Relaxed structures: amorphous Si67Ge22P11 oxide

A learned potential made each cell by melting and quenching, and DFT then relaxed it at 0 K.

A cell of the glass, with its volume free (Ge7O68P4Si22), relaxed in r2SCAN+rVV10:
101
Lattice="11.5624 0 0 0 11.5624 0 0 0 11.5624" pbc="T T T"
O 6.27 2.915 0.308
O 8.076 9.026 0.512
O 1.908 2.488 0.604
Si 3.891 8.626 0.878
O 5.49 8.747 0.88
O 3.307 7.149 1.049
Ge 3.82 5.51 1.084
Si 9.871 1.211 1.386
O 9.35 2.739 1.435
O 5.539 5.412 1.518
Si 6.935 8.714 1.618
Si 5.932 2.254 1.75
O 6.112 0.63 1.789
O 11.349 1.141 2.036
Ge 1.445 1.59 2.022
O 2.43 0.136 2.087
O 8.159 4.974 2.064
O 3.357 9.507 2.118
O 4.445 2.62 2.239
O 8.917 0.282 2.318
O 2.916 4.793 2.372
O 7.115 7.321 2.39
Si 6.801 5.76 2.469
Si 8.508 3.49 2.581
O 7.087 2.713 2.82
O 7.018 9.792 2.812
O 0.921 9.782 2.909
P 2.256 10.341 2.852
Ge 7.301 11.489 2.872
Si 3.366 3.439 3.142
O 2.031 2.533 3.372
O 6.429 5.189 3.934
O 9.351 3.389 3.963
O 2.911 10.624 4.268
O 4.111 3.826 4.519
O 7.05 0.258 4.602
Si 5.237 4.878 4.982
O 9.604 7.63 4.968
O 4.581 6.33 5.241
O 4.635 8.965 5.304
Si 9.726 3.827 5.455
O 11.197 4.439 5.538
Si 3.358 9.891 5.648
O 8.519 9.864 5.56
O 7.18 7.746 5.654
P 8.644 8.294 5.824
Si 7.484 11.039 5.949
Ge 5.457 7.613 6.032
O 8.572 4.753 6.067
O 5.939 4.293 6.31
O 2.155 9.057 6.341
O 9.728 2.446 6.465
O 1.786 3.499 6.707
O 3.874 11.003 6.728
O 8.181 0.613 6.928
Si 0.545 4.531 6.885
O 6.373 10.39 6.934
Si 7.332 4.528 7.077
O 8.968 8.291 7.36
P 8.708 1.93 7.492
O 0.997 5.951 7.503
O 7.627 2.985 7.679
O 5.238 7.327 7.71
O 1.019 1.225 7.827
O 3.603 2.029 7.816
O 0.017 8.51 7.837
Si 1.537 8.962 7.833
Si 5.072 10.827 7.804
Si 2.051 2.488 7.923
O 7.303 5.727 8.097
O 11.26 4.075 8.226
Si 10.182 7.928 8.419
O 5.492 0.569 8.648
O 1.649 10.394 8.562
O 10.246 6.367 8.667
O 2.611 8.123 8.789
O 9.208 1.625 8.903
O 4.594 9.689 8.898
Si 0.797 0.112 8.988
Si 0.11 5.562 8.974
Si 4.616 1.874 9.069
Ge 6.234 6.76 9.126
O 10.81 11.255 9.152
O 5.49 3.214 9.275
O 1.933 3.035 9.467
O 7.085 8.254 9.492
P 3.812 8.57 9.633
O 9.855 8.674 9.825
Si 9.519 0.301 9.893
O 8.252 10.862 9.89
O 4.646 7.384 10.046
O 0.801 5.763 10.325
O 1.335 0.668 10.41
Ge 8.275 9.14 10.352
O 3.817 1.565 10.466
O 6.442 5.59 10.481
Si 2.248 2 10.674
Ge 5.572 4.119 10.784
O 3.341 9.215 10.977
O 3.898 4.519 11.212
O 9.856 0.787 11.382

A cell of the glass, with its volume free (Ge7O68P4Si22), relaxed in r2SCAN+rVV10:
101
Lattice="11.1847 0 0 0 11.1847 0 0 0 11.1847" pbc="T T T"
O 6.201 8.184 0.034
O 11.055 6.271 0.184
Ge 6.71 6.566 0.376
Si 5.379 9.502 0.482
O 1.135 2.973 0.555
O 1.357 8.178 0.6
O 3.809 9.13 0.581
O 10.156 0.428 0.934
Si 9.651 6.476 0.994
O 1.558 10.611 1.067
Si 8.906 1.447 1.264
Si 2.388 9.233 1.297
O 9.657 7.947 1.753
O 5.862 10.205 1.849
Si 0.218 11.114 1.847
O 7.816 0.597 2.074
Si 1.252 2.706 2.136
O 9.531 5.317 2.083
O 6.785 6.379 2.094
O 9.355 2.707 2.16
O 0.707 1.253 2.629
O 2.797 2.811 2.561
O 10.932 9.828 2.758
O 0.403 3.842 2.903
Si 9.981 4.003 2.885
O 2.657 9.005 2.877
P 10.606 8.308 2.981
Si 6.868 10.837 2.967
O 0.538 7.384 3.113
O 5.063 8.043 3.307
Si 6.1 6.794 3.469
O 7.559 9.629 3.789
O 4.958 2.788 3.956
Si 3.379 2.939 4.049
O 5.226 5.57 4.035
Si 3.636 8.404 3.998
O 6.12 0.503 4.125
O 9.709 8.284 4.242
O 9.518 4.147 4.422
O 9.465 0.451 4.455
O 7.287 7.153 4.501
O 7.376 2.778 4.712
O 2.975 4.382 4.672
Si 8.171 8.485 4.735
Si 6.011 1.95 4.831
O 3.158 7.039 4.77
O 2.814 1.767 5.018
Si 3.93 5.623 4.998
O 3.802 9.551 5.155
O 0.348 1.383 5.545
Si 8.586 3.435 5.511
P 10.055 0.93 5.697
Si 1.779 1.721 6.236
O 9.359 2.198 6.302
O 8.254 8.659 6.344
O 5.533 1.896 6.384
O 4.547 5.393 6.503
O 8.093 4.439 6.676
Ge 3.917 9.151 6.839
O 10.059 11.066 6.843
O 4.936 7.736 6.917
O 1.772 3.158 6.963
O 10.945 8.059 6.987
O 10.517 4.648 7.201
O 1.778 5.972 7.24
O 2.131 0.559 7.299
O 2.365 8.799 7.522
P 5.154 6.359 7.587
Ge 9.303 8.1 7.63
Ge 0.963 4.489 7.703
Ge 1.214 7.538 7.776
O 4.859 10.243 7.784
Si 9.062 4.91 7.908
O 6.544 6.218 8.002
Ge 5.726 2.279 8.071
O 9.075 6.495 8.318
Si 10.089 10.861 8.479
O 7.304 1.766 8.56
O 5.454 3.887 8.608
O 4.143 6.203 8.806
O 9.257 9.481 8.755
Si 1.781 0.302 8.883
O 4.586 1.352 8.981
O 0.425 10.619 8.97
O 9.665 1.099 9.107
O 8.909 3.807 9.124
Si 4.519 10.949 9.211
O 0.969 4.232 9.421
Si 8.553 2.238 9.467
O 0.844 7.461 9.5
O 1.647 1.728 9.589
O 2.967 10.634 9.568
Ge 4.538 4.77 9.827
Si 1.826 3.165 10.299
O 3.385 3.605 10.393
O 5.506 10.513 10.401
P 1.224 6.906 10.91
O 2.395 6.033 10.998
O 8.316 2.057 11.061
O 5.65 5.28 11.063
O 8.408 6.435 11.139

A cell of the glass, with its volume free (Ge7O68P4Si22), relaxed in r2SCAN+rVV10:
101
Lattice="11.6294 0 0 0 11.6294 0 0 0 11.6294" pbc="T T T"
O 7.506 0.579 0.24
O 1.517 5.821 0.194
O 7.704 6.948 0.187
O 9.162 9.948 0.185
O 5.764 5.295 0.348
Ge 0.467 7.264 0.266
O 4.8 0.476 0.446
O 3.625 3.951 0.364
Si 5.201 3.754 0.582
O 10.599 6.601 0.896
O 1.669 8.387 0.88
P 11 1.437 1.049
P 7.028 5.951 0.989
Si 8.566 11.227 0.984
O 5.525 9.642 1.137
O 10.492 2.923 1.168
Si 1.451 9.981 1.208
Ge 2.486 4.882 1.33
O 7.863 4.677 1.414
O 9.799 0.53 1.48
Si 4.47 10.897 1.477
O 2.909 10.578 1.57
O 0.572 1.12 1.816
O 1.604 3.536 2.021
O 5.628 3.262 2.103
O 7.829 10.655 2.296
O 6.564 6.436 2.441
O 0.342 9.904 2.43
Si 10.254 6.607 2.466
Si 6.369 10.013 2.524
O 3.384 5.734 2.627
Si 10.038 3.481 2.656
Ge 7.201 3.644 2.74
O 8.641 2.676 2.916
O 9.985 5.077 2.898
O 8.958 7.488 2.89
O 5.219 11.12 2.945
O 11.598 7.286 3.096
Si 1.129 3.279 3.547
Si 7.448 7.396 3.462
O 6.619 8.778 3.519
Si 0.433 8.771 3.593
O 11.169 3.017 3.677
O 2.006 8.777 4.002
O 1.493 4.711 4.27
O 7.096 4.163 4.384
Ge 3.077 5.436 4.359
O 1.713 2.112 4.523
O 4.625 1.681 4.94
O 11.162 8.967 4.935
O 7.513 6.834 4.964
O 4.389 4.6 5.186
O 3.012 6.733 5.534
O 7.088 1.711 5.571
Ge 2.629 8.42 5.589
O 5.94 11.185 5.617
Si 7.451 3.304 5.722
P 5.653 1.088 5.773
O 4.033 9.368 5.862
O 9.062 3.376 6.018
Si 1.297 2.236 6.076
O 11.28 2.125 6.246
O 11.484 6.582 6.303
Si 6.98 7.255 6.438
Si 11.467 8.241 6.361
O 6.601 8.815 6.418
Si 5.424 9.883 6.468
O 1.715 3.714 6.611
Si 5.106 4.892 6.629
O 6.441 3.952 6.807
O 5.656 6.411 6.781
O 1.362 8.702 6.78
O 2.063 1.163 7.007
P 10.098 2.757 7.068
O 5.381 1.261 7.319
O 10.3 8.641 7.389
O 8.153 7.028 7.514
O 10.739 4.021 7.715
Ge 11.448 5.617 7.785
O 4.103 4.633 7.887
O 9.467 1.849 8.011
O 5.224 10.362 7.997
Ge 2.445 4.191 8.119
Si 9.388 7.66 8.336
Si 5.086 0.234 8.558
Si 2.26 1.237 8.623
O 1.379 5.503 8.598
O 10.34 6.438 8.845
O 3.591 0.471 9.081
O 2.337 2.782 9.146
O 1.019 0.462 9.238
O 8.913 8.559 9.579
O 6.11 0.508 9.744
O 10.578 10.624 9.791
Si 0.098 11.555 10.404
Si 9.966 9.315 10.545
O 11.263 8.335 10.759
O 11.091 1.255 11.133
O 5.883 2.674 11.22
Si 6.086 1.053 11.255
O 0.906 10.739 11.533

A cell of the glass, with its volume free (Ge8O65P2Si22), relaxed in r2SCAN+rVV10:
97
Lattice="11.3493 0 0 0 11.3493 0 0 0 11.3493" pbc="T T T"
O 9.01 9.239 0.269
O 4.998 2.213 0.582
Si 5.308 3.788 0.643
Si 1.149 6.128 0.624
Si 10.347 9.915 0.829
O 6.865 3.973 0.935
O 10.224 0.159 0.954
O 10.955 6.404 1.042
O 3.794 11.266 0.961
Si 9.345 6.216 1.249
O 1.923 9.535 1.331
O 8.617 2.159 1.712
O 4.452 4.578 1.753
O 9.172 4.716 1.779
O 2.109 5.851 1.902
Si 8.007 3.62 1.989
Si 9.895 1.264 2.088
Si 2.732 10.758 2.054
O 11.186 2.252 2.173
O 8.792 7.276 2.348
O 10.613 9.229 2.27
O 2.321 3.267 2.391
Si 3.062 4.704 2.547
O 1.825 0.641 2.576
Si 1.29 2.131 2.884
Si 9.627 8.34 3.227
O 3.285 10.02 3.372
O 9.572 0.495 3.473
O 7.351 3.743 3.479
O 1.758 7.835 3.795
O 8.671 9.397 4.03
O 3.449 5.13 4.063
O 0.513 5.204 4.159
O 10.529 7.434 4.199
O 1.054 2.419 4.475
Si 0.633 6.825 4.456
Si 2.697 8.996 4.476
Si 9.459 10.714 4.605
O 9.743 3.043 4.687
O 10.921 10.096 4.943
Ge 8.128 3.66 5.026
Ge 11.347 3.719 4.987
O 3.983 8.382 5.249
Si 4.012 4.915 5.557
O 4.459 3.364 5.732
O 8.533 5.194 5.736
O 2.018 9.837 5.731
O 8.883 0.016 5.98
O 5.332 5.793 5.973
O 0.987 7.01 6.004
O 7.065 2.78 6.089
Ge 0.449 10.023 6.445
O 2.81 5.288 6.592
Si 5.569 2.705 6.724
O 0.203 3.907 6.706
O 5.167 1.179 7.004
Ge 4.084 8.723 6.977
Si 1.953 6.518 7.202
O 9.747 6.942 7.178
O 11.245 0.133 7.257
Si 8.736 5.692 7.265
Si 9.64 0.423 7.372
Si 5.789 6.473 7.4
O 5.658 8.076 7.352
O 3.972 10.323 7.607
O 9.502 1.993 7.698
O 2.867 7.732 7.724
O 0.09 8.881 7.694
O 7.297 6.122 7.837
Ge 10.548 3.352 8.034
Si 4.994 0.077 8.169
O 5.521 3.473 8.156
Si 10.927 7.43 8.177
O 9.359 4.601 8.302
O 6.472 10.716 8.265
O 0.803 6.332 8.353
O 4.767 5.916 8.526
O 8.941 10.867 8.544
O 3.001 3.912 8.946
Si 4.55 4.413 9.053
O 0.248 2.931 9.347
O 7.682 8.885 9.343
P 7.608 10.486 9.304
O 4.481 0.734 9.548
O 10.284 7.58 9.641
Ge 1.749 3.446 10.072
O 2.516 9.642 10.18
Ge 8.8 8.023 10.408
O 4.975 4.455 10.582
O 7.406 11.195 10.557
O 2.329 2.04 10.96
O 1.315 4.848 11.012
Ge 3.874 1.177 11.114
O 0.152 9.546 11.079
O 8.462 6.522 11.245
P 1.644 9.087 11.202
O 1.651 7.521 11.261

A cell of the glass, with its volume free (Ge7O68P4Si22), relaxed in r2SCAN+rVV10:
101
Lattice="11.4348 0 0 0 11.4348 0 0 0 11.4348" pbc="T T T"
O 5.126 5.923 0.171
P 10.578 1.128 0.321
O 1.814 9.142 0.435
O 2.031 3.454 0.476
O 2.613 6.638 0.652
O 8.618 8.686 0.681
O 3.704 10.927 0.727
Si 4.205 7.057 0.813
P 11.189 5.8 0.866
O 9.662 5.92 0.9
O 0.165 7.261 1.022
O 0.398 0.776 1.219
O 7.221 4.563 1.179
Si 1.686 7.816 1.328
O 9.59 1.671 1.42
O 0.455 4.935 1.936
Si 9.18 9.561 1.918
O 10.773 9.925 1.925
O 8.235 10.892 1.932
Si 1.904 3.984 2.02
O 7.17 2.082 2.188
Si 8.371 1.021 2.322
Si 3.449 11.151 2.312
O 3.391 4.492 2.426
O 4.463 7.246 2.381
Si 0.366 11.078 2.443
Si 7.247 3.678 2.533
O 3.643 1.29 2.652
O 1.912 10.75 2.686
O 1.999 7.988 2.867
O 1.452 2.891 3.128
O 8.977 8.581 3.19
O 4.51 10.309 3.168
O 8.649 4.053 3.299
O 5.923 4.042 3.356
O 11.202 0.191 3.838
Si 4.417 4.427 3.765
Ge 3.292 7.077 3.816
O 8.728 1.018 3.906
Ge 2.768 2.043 3.96
O 6.483 8.76 3.956
O 1.878 5.912 4.241
Si 7.994 8.501 4.45
Si 5.047 9.394 4.381
O 4.4 5.818 4.532
Si 10.119 0.978 4.738
O 3.813 3.221 4.691
Ge 9.63 3.937 4.751
O 10.625 2.51 4.87
O 3.894 8.369 4.855
O 10.703 5.289 5.031
O 2.29 0.878 5.145
O 8.057 7.06 5.207
O 8.531 9.609 5.51
Ge 0.949 5.389 5.576
O 5.398 10.316 5.679
O 0.954 8.626 5.918
O 8.506 3.719 6.045
O 9.836 0.311 6.193
O 1.365 3.863 6.34
Si 2.772 0.749 6.687
O 5.939 3.441 6.672
Si 7.866 7.032 6.826
Si 8.922 10.543 6.784
O 4.299 1.3 6.852
O 1.28 6.365 7.026
Si 7.373 4.058 7.097
P 1.291 7.926 7.151
Ge 6.191 9.835 7.154
O 2.684 10.68 7.188
O 7.232 5.64 7.321
O 6.87 8.219 7.285
O 7.477 11 7.421
Si 4.841 2.649 7.546
O 9.343 7.179 7.494
O 1.819 1.667 7.626
Si 1.982 3.278 7.708
O 2.682 8.224 7.838
O 3.57 3.599 7.89
O 9.69 9.724 7.955
O 0.304 8.16 8.346
Si 3.325 9.679 8.262
O 4.933 9.723 8.334
Si 10.116 8.244 8.435
O 7.8 3.31 8.501
O 5.619 2.166 8.919
O 1.2 3.78 9.033
P 6.861 2.787 9.654
O 2.903 10.099 9.757
O 9.883 7.777 9.965
O 6.235 4.124 10.199
O 7.517 1.944 10.631
Ge 0.818 3.59 10.677
O 7.525 6.375 10.704
O 10.099 0.05 10.911
O 0.116 5.223 10.924
O 10.984 2.433 10.965
Si 6.539 5.238 11.334
Ge 8.9 7.237 11.262
Si 3.237 9.669 11.264
O 4.323 8.455 11.393

A cell of the glass, with its volume free (Ge7O68P4Si22), relaxed in r2SCAN+rVV10:
101
Lattice="11.3477 0 0 0 11.3477 0 0 0 11.3477" pbc="T T T"
O 8.005 2.141 0.062
O 3.773 8.015 0.121
O 1.93 11.177 0.475
O 9.577 8.192 0.773
Si 5.028 7.42 0.891
O 1.935 5.394 1.07
Si 0.338 5.603 1.096
O 0.899 8.879 1.061
O 0.254 1.842 1.249
O 7.807 0.309 1.539
O 10.868 4.28 1.466
O 4.573 6.006 1.542
Si 1.328 0.73 1.666
Si 8.016 1.962 1.701
Ge 10.935 8.312 2.016
O 5.645 8.464 1.977
Si 3.134 5.573 2.161
O 2.556 1.529 2.329
Si 10.868 2.871 2.253
O 11.323 6.651 2.29
O 9.368 2.345 2.468
O 6.904 2.83 2.489
O 4.143 10.888 2.486
O 0.613 11.179 2.855
O 3.354 4.195 2.963
O 2.643 6.757 3.138
Ge 5.016 9.554 3.186
O 10.104 9.033 3.339
Si 3.503 0.747 3.373
O 0.137 2.963 3.766
O 4.405 1.906 4.018
Si 7.004 3.403 4.015
O 1.491 9.009 3.963
O 6.072 10.552 4.149
Si 4.13 3.504 4.2
O 8.126 4.551 4.216
O 5.606 4.13 4.35
Si 2.629 7.877 4.269
O 4.074 8.603 4.323
Si 1.202 10.596 4.256
O 9.613 6.674 4.38
O 2.586 0.056 4.543
Si 9.382 8.252 4.588
O 7.806 8.568 4.635
O 7.363 2.138 4.957
Si 9.092 5.39 5.191
Si 11.003 3.008 5.335
Ge 7.031 9.905 5.446
O 3.268 3.77 5.526
O 0.23 10.761 5.54
O 9.919 1.831 5.623
O 10.312 4.445 5.644
O 2.214 7.167 5.653
O 8.2 11.136 5.864
Si 8.39 1.4 5.964
O 9.997 8.729 5.984
O 0.931 2.909 6.325
O 8.372 6.033 6.522
O 6.003 9.095 6.62
Si 11.018 9.755 6.695
Si 2.447 3.224 6.788
O 6.366 4.09 7.207
Si 1.891 7.624 7.166
O 0.877 8.858 7.239
O 3.168 1.839 7.278
O 3.545 10.726 7.358
O 8.02 1.889 7.464
Ge 7.439 5.371 7.807
O 2.652 4.352 7.949
O 3.281 8.025 7.861
Ge 5.02 9.811 7.874
O 10.193 10.465 7.907
O 1.218 6.368 7.989
P 2.902 0.564 8.168
Si 7.142 3.001 8.22
O 6.02 11.242 8.208
O 1.506 0.373 8.531
O 6.718 6.66 8.781
O 8.135 4.151 8.897
P 1.945 5.343 8.966
O 6.051 2.332 9.182
O 3.868 0.793 9.41
Si 5.511 0.828 9.42
O 4.877 9.009 9.416
Ge 9.906 10.144 9.579
O 3.047 6.197 9.673
Ge 3.368 8.053 9.712
O 10.2 8.292 9.672
O 7.574 8.81 9.85
O 1.047 4.616 9.856
O 1.938 9.084 9.982
P 7.207 7.411 10.05
O 8.636 11.159 10.174
O 8.557 6.582 10.482
O 11.138 10.543 10.702
O 6.109 0.31 10.825
P 9.857 7.378 10.847
O 10.955 6.351 11.103
Si 7.663 0.512 11.243
O 6.258 7.034 11.192
Si 1.207 9.897 11.151
